Relaxed structures from a DFT study of the etch step (*O)SiF3 + HF(g) → *OH + SiF4(g) (HF breaking the last Si-O back bond; once the site has reacted with 2 HF) on amorphous SiO2 with 4.1 OH per nm²

They can include metastable forms and reference structures, such as a clean host or a free molecule. Learned potentials proposed many of the starting structures, and made any amorphous part.

A slab (F4H14O59Si29), relaxed in r2SCAN+rVV10 with the first 34 atoms held:
106
Lattice="12.0481 0 0 -0.1842 12.0409 0 0 0 27.5" pbc="T T F"
H 6.495 8.504 6
H 1.397 2.37 6.221
H 5.891 4.253 6.189
H 11.44 11.547 6.235
O 0.269 11.591 6.618
O 0.771 2.226 6.933
O 8.161 3.645 7.092
H 10.633 4.226 7.212
Si 6.606 3.958 7.436
Si 6.571 8.685 7.449
Si 0.771 0.764 7.654
O 7.192 10.182 7.743
H 2.94 4.14 7.884
Si 9.444 3.98 8.027
O 5.941 2.668 8.148
O 7.549 7.546 8.092
O 5.076 8.57 8.086
O 2.237 0.405 8.21
O 6.488 5.182 8.481
O 9.145 0.083 8.704
O 11.695 0.874 8.784
O 9.067 5.368 8.81
O 3.884 10.753 8.875
O 9.703 2.679 8.951
Si 7.654 6.183 8.968
Si 7.948 10.878 9
Si 3.326 0.06 9.347
Si 10.2 1.178 9.301
Si 4.285 9.267 9.312
O 8.806 9.659 9.647
O 2.968 8.441 9.835
O 6.863 11.426 10.101
O 5.329 9.28 10.562
O 2.308 11.819 10.685
Si 2.975 4.282 9.34
O 2.861 5.867 9.538
O 4.456 1.177 9.656
Si 5.345 2.528 9.659
O 4.37 3.77 9.972
O 1.797 3.51 10.152
O 7.312 6.429 10.522
Si 2.88 7.039 10.62
O 6.504 2.629 10.795
O 10.336 1.077 10.904
Si 9.185 9.471 11.218
O 11.675 3.28 11.496
O 1.516 6.963 11.474
O 4.229 6.99 11.523
O 10.655 10.019 11.53
O 9.01 3.185 11.741
Si 1.251 3.276 11.663
O 9.029 7.94 11.673
Si 7.09 11.483 11.714
Si 10.41 2.355 11.9
Si 5.024 8.37 11.898
O 7.939 0.867 12.047
Si 7.577 2.439 11.99
H 10.975 5.419 11.959
Si 7.698 7.059 11.955
O 8.145 10.337 12.097
Si 1.988 0.236 12.151
O 1.86 1.875 12.239
O 0.348 11.678 12.442
O 6.455 7.964 12.513
O 1.588 4.579 12.609
O 11.359 5.957 12.662
Si 0.94 6.089 12.709
O 5.847 11.33 12.739
O 4.003 9.187 12.829
Si 11.322 10.575 12.893
O 8.02 5.937 13.056
O 2.789 11.579 13.233
O 10.676 1.895 13.409
O 7.085 2.797 13.49
O -0.095 9.272 13.604
Si 3.357 10.207 13.904
O 10.268 11.325 13.879
O 1.224 6.962 14.043
H 10.461 5.543 14.153
Si 5.905 11.312 14.398
Si 10.269 0.776 14.508
Si 8.385 6.21 14.638
Si 0.905 8.472 14.583
O 2.238 9.373 14.712
O 8.705 1.027 14.846
Si 7.334 1.898 14.841
O 8.643 7.793 14.849
H 8.018 10.702 14.843
O 6.156 0.797 14.929
O 9.818 5.423 14.881
O 7.117 10.374 14.936
O 4.532 10.649 14.913
H 7.915 8.415 14.983
H 7.093 4.714 15.742
O 7.277 5.664 15.651
O 11.213 0.875 15.804
H 9.985 4.262 15.769
O 0.224 8.309 16.032
O 7.307 2.919 16.098
H 11.151 1.702 16.295
F 9.996 3.45 16.33
H 8.174 3.041 16.52
F 10.141 9.76 16.487
Si 11.107 8.666 17.063
F 10.287 7.386 17.425
F 11.731 9.228 18.382

A slab (F4H14O59Si29), relaxed in r2SCAN+rVV10 with the first 34 atoms held:
106
Lattice="12.0481 0 0 -0.1842 12.0409 0 0 0 27.5" pbc="T T F"
H 6.495 8.504 6
H 1.397 2.37 6.221
H 5.891 4.253 6.189
H 11.44 11.547 6.235
O 0.269 11.591 6.618
O 0.771 2.226 6.933
O 8.161 3.645 7.092
H 10.633 4.226 7.212
Si 6.606 3.958 7.436
Si 6.571 8.685 7.449
Si 0.771 0.764 7.654
O 7.192 10.182 7.743
H 2.94 4.14 7.884
Si 9.444 3.98 8.027
O 5.941 2.668 8.148
O 7.549 7.546 8.092
O 5.076 8.57 8.086
O 2.237 0.405 8.21
O 6.488 5.182 8.481
O 9.145 0.083 8.704
O 11.695 0.874 8.784
O 9.067 5.368 8.81
O 3.884 10.753 8.875
O 9.703 2.679 8.951
Si 7.654 6.183 8.968
Si 7.948 10.878 9
Si 3.326 0.06 9.347
Si 10.2 1.178 9.301
Si 4.285 9.267 9.312
O 8.806 9.659 9.647
O 2.968 8.441 9.835
O 6.863 11.426 10.101
O 5.329 9.28 10.562
O 2.308 11.819 10.685
Si 2.979 4.282 9.342
O 2.875 5.87 9.528
O 4.454 1.177 9.651
Si 5.345 2.525 9.659
O 4.377 3.772 9.969
O 1.806 3.532 10.173
O 7.318 6.438 10.527
Si 2.902 7.036 10.611
O 6.492 2.608 10.804
O 10.298 1.055 10.904
Si 9.192 9.474 11.214
O 11.667 3.212 11.452
O 1.546 6.987 11.473
O 4.258 6.981 11.506
O 10.663 10.012 11.531
O 8.982 3.169 11.725
Si 1.218 3.275 11.664
O 9.061 7.927 11.684
Si 7.082 11.464 11.718
Si 10.385 2.348 11.891
Si 5.022 8.373 11.894
Si 7.562 2.422 12.005
Si 7.692 7.069 11.955
O 7.909 0.846 12.077
H 10.843 6.768 12.119
O 8.141 10.315 12.091
Si 1.99 0.245 12.153
O 1.865 1.883 12.243
O 11.331 6.008 12.467
O 6.464 7.988 12.512
O 0.353 11.675 12.452
O 1.482 4.588 12.631
Si 0.903 6.119 12.672
O 5.84 11.266 12.737
O 3.976 9.162 12.819
Si 11.308 10.593 12.901
O 7.998 5.976 13.096
O 2.797 11.58 13.229
O 10.636 1.901 13.406
O 7.079 2.797 13.5
O -0.136 9.268 13.611
H 10.519 5.57 13.941
Si 3.346 10.198 13.892
O 10.24 11.338 13.866
O 1.192 6.968 14.029
Si 5.904 11.278 14.396
Si 10.235 0.79 14.514
Si 8.536 6.277 14.608
Si 0.883 8.473 14.579
O 2.213 9.378 14.697
O 9.97 5.511 14.754
O 8.764 7.862 14.833
H 8.056 8.524 14.818
O 6.15 0.755 14.916
O 8.676 1.032 14.877
Si 7.292 1.906 14.871
O 7.136 10.357 14.938
O 4.533 10.6 14.904
H 7.975 10.818 15.059
H 10.281 4.271 15.671
O 7.506 5.619 15.687
O 11.209 0.856 15.789
H 7.271 3.819 16.006
O 0.215 8.31 16.037
O 7.154 2.865 16.139
H 11.198 1.709 16.243
F 10.418 3.49 16.21
H 7.439 6.067 16.535
F 10.168 9.796 16.56
Si 11.102 8.647 17.074
F 10.228 7.378 17.365
F 11.729 9.103 18.432

A slab (F4H14O59Si29), relaxed in r2SCAN+rVV10 with the first 34 atoms held:
106
Lattice="12.0481 0 0 -0.1842 12.0409 0 0 0 27.5" pbc="T T F"
H 6.495 8.504 6
H 1.397 2.37 6.221
H 5.891 4.253 6.189
H 11.44 11.547 6.235
O 0.269 11.591 6.618
O 0.771 2.226 6.933
O 8.161 3.645 7.092
H 10.633 4.226 7.212
Si 6.606 3.958 7.436
Si 6.571 8.685 7.449
Si 0.771 0.764 7.654
O 7.192 10.182 7.743
H 2.94 4.14 7.884
Si 9.444 3.98 8.027
O 5.941 2.668 8.148
O 7.549 7.546 8.092
O 5.076 8.57 8.086
O 2.237 0.405 8.21
O 6.488 5.182 8.481
O 9.145 0.083 8.704
O 11.695 0.874 8.784
O 9.067 5.368 8.81
O 3.884 10.753 8.875
O 9.703 2.679 8.951
Si 7.654 6.183 8.968
Si 7.948 10.878 9
Si 3.326 0.06 9.347
Si 10.2 1.178 9.301
Si 4.285 9.267 9.312
O 8.806 9.659 9.647
O 2.968 8.441 9.835
O 6.863 11.426 10.101
O 5.329 9.28 10.562
O 2.308 11.819 10.685
Si 2.981 4.284 9.342
O 2.884 5.872 9.529
O 4.456 1.175 9.653
Si 5.347 2.524 9.66
O 4.377 3.769 9.972
O 1.806 3.533 10.17
O 7.315 6.45 10.521
Si 2.887 7.037 10.615
O 6.499 2.61 10.805
O 10.295 1.051 10.905
Si 9.199 9.469 11.211
O 11.663 3.214 11.447
O 1.516 6.97 11.455
O 4.236 6.989 11.522
O 10.675 9.999 11.526
Si 1.214 3.277 11.66
O 9.065 7.927 11.687
Si 7.084 11.457 11.719
O 8.992 3.153 11.767
Si 10.399 2.333 11.904
Si 5.019 8.375 11.895
Si 7.56 2.42 12.012
Si 7.694 7.072 11.954
O 7.898 0.843 12.1
O 8.153 10.317 12.087
Si 1.995 0.248 12.152
O 1.851 1.881 12.237
H 10.811 6.743 12.226
O 6.462 7.991 12.506
O 0.377 11.64 12.468
O 1.487 4.583 12.629
O 11.324 5.998 12.569
Si 0.9 6.112 12.682
O 5.841 11.247 12.732
O 3.982 9.179 12.819
Si 11.321 10.563 12.9
O 8.007 5.96 13.063
O 2.826 11.616 13.223
O 10.7 1.858 13.403
O 7.058 2.796 13.51
O -0.142 9.234 13.625
Si 3.365 10.23 13.883
O 10.258 11.302 13.877
O 1.26 6.971 14.019
H 10.411 5.493 14.136
Si 5.938 11.241 14.392
Si 10.27 0.76 14.512
Si 8.359 6.181 14.645
Si 0.928 8.467 14.565
H 7.433 9.539 14.629
O 2.216 9.425 14.678
Si 7.321 1.876 14.838
O 8.473 7.804 14.811
O 6.201 0.721 14.925
O 8.746 1.125 14.904
O 9.81 5.442 14.903
O 7.213 10.432 14.932
O 4.536 10.626 14.91
H 8.861 8.137 15.631
O 7.267 5.621 15.664
O 11.239 0.939 15.783
H 7.183 4.663 15.818
O 0.298 8.288 16.042
O 7.163 2.928 16.07
H 11.496 0.179 16.312
H 10.416 5.936 16.311
F 9.943 9.024 16.867
H 7.392 2.628 16.952
F 10.604 6.373 17.141
Si 11.489 8.999 17.172
F 11.876 10.539 17.198
F 11.759 8.444 18.598

A slab (F4H14O59Si29), relaxed in r2SCAN+rVV10 with the first 34 atoms held:
106
Lattice="12.0481 0 0 -0.1842 12.0409 0 0 0 27.5" pbc="T T F"
H 6.495 8.504 6
H 1.397 2.37 6.221
H 5.891 4.253 6.189
H 11.44 11.547 6.235
O 0.269 11.591 6.618
O 0.771 2.226 6.933
O 8.161 3.645 7.092
H 10.633 4.226 7.212
Si 6.606 3.958 7.436
Si 6.571 8.685 7.449
Si 0.771 0.764 7.654
O 7.192 10.182 7.743
H 2.94 4.14 7.884
Si 9.444 3.98 8.027
O 5.941 2.668 8.148
O 7.549 7.546 8.092
O 5.076 8.57 8.086
O 2.237 0.405 8.21
O 6.488 5.182 8.481
O 9.145 0.083 8.704
O 11.695 0.874 8.784
O 9.067 5.368 8.81
O 3.884 10.753 8.875
O 9.703 2.679 8.951
Si 7.654 6.183 8.968
Si 7.948 10.878 9
Si 3.326 0.06 9.347
Si 10.2 1.178 9.301
Si 4.285 9.267 9.312
O 8.806 9.659 9.647
O 2.968 8.441 9.835
O 6.863 11.426 10.101
O 5.329 9.28 10.562
O 2.308 11.819 10.685
Si 2.98 4.279 9.342
O 2.887 5.869 9.523
O 4.457 1.174 9.651
Si 5.349 2.522 9.661
O 4.375 3.765 9.972
O 1.8 3.536 10.17
O 7.318 6.44 10.529
Si 2.9 7.034 10.607
O 6.502 2.609 10.8
O 10.293 1.05 10.904
Si 9.196 9.477 11.213
O 11.653 3.214 11.446
O 1.534 6.976 11.454
O 4.25 6.984 11.513
O 10.669 10.001 11.542
Si 1.204 3.271 11.657
O 9.064 7.929 11.683
Si 7.077 11.462 11.719
O 8.982 3.155 11.769
Si 10.387 2.331 11.907
Si 5.016 8.378 11.894
Si 7.549 2.418 12.024
Si 7.693 7.079 11.953
O 7.897 0.842 12.089
H 10.834 6.763 12.139
O 8.135 10.307 12.089
Si 1.988 0.242 12.153
O 1.843 1.877 12.235
O 11.326 6.006 12.489
O 6.458 7.987 12.514
O 0.374 11.633 12.472
O 1.476 4.581 12.627
Si 0.903 6.112 12.662
O 5.829 11.246 12.726
O 3.973 9.167 12.818
Si 11.302 10.579 12.923
O 8.016 5.991 13.095
O 2.821 11.607 13.22
O 10.689 1.865 13.406
O 7.025 2.804 13.501
O 11.875 9.245 13.656
Si 3.356 10.223 13.883
O 10.228 11.328 13.867
H 10.528 5.508 13.957
O 1.216 6.967 14.012
Si 5.918 11.267 14.389
Si 10.211 0.776 14.52
H 7.496 9.647 14.482
Si 8.549 6.214 14.613
Si 0.906 8.472 14.571
O 2.209 9.405 14.67
O 9.982 5.452 14.773
O 8.627 7.835 14.786
O 6.144 0.739 14.914
O 8.684 1.145 14.854
Si 7.257 1.912 14.877
O 7.194 10.447 14.927
O 4.53 10.611 14.906
H 9.008 8.168 15.607
H 10.259 4.2 15.746
O 11.168 0.813 15.812
O 7.62 5.522 15.751
H 6.817 5.973 16.022
H 7.388 3.737 16.143
O 0.312 8.292 16.063
O 7.041 2.834 16.164
H 11.126 1.643 16.304
F 10.305 3.435 16.312
F 0.059 5.904 17.087
Si 11.739 7.415 17.23
F 10.164 7.541 17.195
F 0.171 7.928 18.622

A slab (H14O59Si28), relaxed in r2SCAN+rVV10 with the first 34 atoms held:
101
Lattice="12.0481 0 0 -0.1842 12.0409 0 0 0 27.5" pbc="T T F"
H 6.495 8.504 6
H 1.397 2.37 6.221
H 5.891 4.253 6.189
H 11.44 11.547 6.235
O 0.269 11.591 6.618
O 0.771 2.226 6.933
O 8.161 3.645 7.092
H 10.633 4.226 7.212
Si 6.606 3.958 7.436
Si 6.571 8.685 7.449
Si 0.771 0.764 7.654
O 7.192 10.182 7.743
H 2.94 4.14 7.884
Si 9.444 3.98 8.027
O 5.941 2.668 8.148
O 7.549 7.546 8.092
O 5.076 8.57 8.086
O 2.237 0.405 8.21
O 6.488 5.182 8.481
O 9.145 0.083 8.704
O 11.695 0.874 8.784
O 9.067 5.368 8.81
O 3.884 10.753 8.875
O 9.703 2.679 8.951
Si 7.654 6.183 8.968
Si 7.948 10.878 9
Si 3.326 0.06 9.347
Si 10.2 1.178 9.301
Si 4.285 9.267 9.312
O 8.806 9.659 9.647
O 2.968 8.441 9.835
O 6.863 11.426 10.101
O 5.329 9.28 10.562
O 2.308 11.819 10.685
Si 2.982 4.283 9.341
O 2.886 5.872 9.523
O 4.457 1.175 9.656
Si 5.349 2.525 9.661
O 4.379 3.771 9.971
O 1.809 3.53 10.17
O 7.328 6.46 10.523
Si 2.891 7.035 10.612
O 6.503 2.621 10.802
O 10.297 1.049 10.904
Si 9.191 9.491 11.215
O 11.679 3.197 11.463
O 1.529 6.966 11.457
O 4.247 6.984 11.512
O 10.658 10.049 11.513
Si 1.231 3.275 11.665
O 9.062 7.956 11.715
Si 7.072 11.473 11.715
O 9 3.159 11.758
Si 10.4 2.331 11.9
Si 5.021 8.372 11.896
Si 7.565 2.43 12.012
Si 7.703 7.078 11.957
O 7.901 0.853 12.081
O 8.141 10.334 12.096
Si 2.002 0.248 12.154
O 1.885 1.885 12.246
H 10.811 6.751 12.322
O 11.332 5.962 12.52
O 6.459 7.973 12.519
O 0.359 11.693 12.468
O 1.498 4.582 12.631
Si 0.898 6.111 12.679
O 5.824 11.279 12.725
O 3.98 9.162 12.829
Si 11.331 10.58 12.887
O 8.022 5.962 13.059
O 2.803 11.583 13.233
O 10.686 1.853 13.406
O 7.069 2.811 13.504
O -0.096 9.242 13.54
Si 3.347 10.197 13.902
O 10.275 11.301 13.902
O 1.235 6.972 14.016
H 10.466 4.9 14.066
Si 5.9 11.284 14.385
Si 10.228 0.77 14.515
Si 8.623 5.946 14.577
Si 0.888 8.47 14.582
O 9.77 4.829 14.733
O 2.209 9.396 14.713
O 8.674 1.031 14.838
H 8.007 10.765 14.808
O 6.139 0.766 14.898
Si 7.289 1.907 14.867
O 9.247 7.417 14.939
O 7.135 10.37 14.914
O 4.535 10.607 14.91
H 8.638 8.157 15.039
H 6.543 5.778 15.422
O 7.444 5.512 15.622
O 11.049 0.949 15.888
H 11.896 0.523 16.016
O 0.214 8.372 16.04
H 7.353 3.774 16.089
H 11.403 7.94 16.086
O 7.17 2.824 16.165
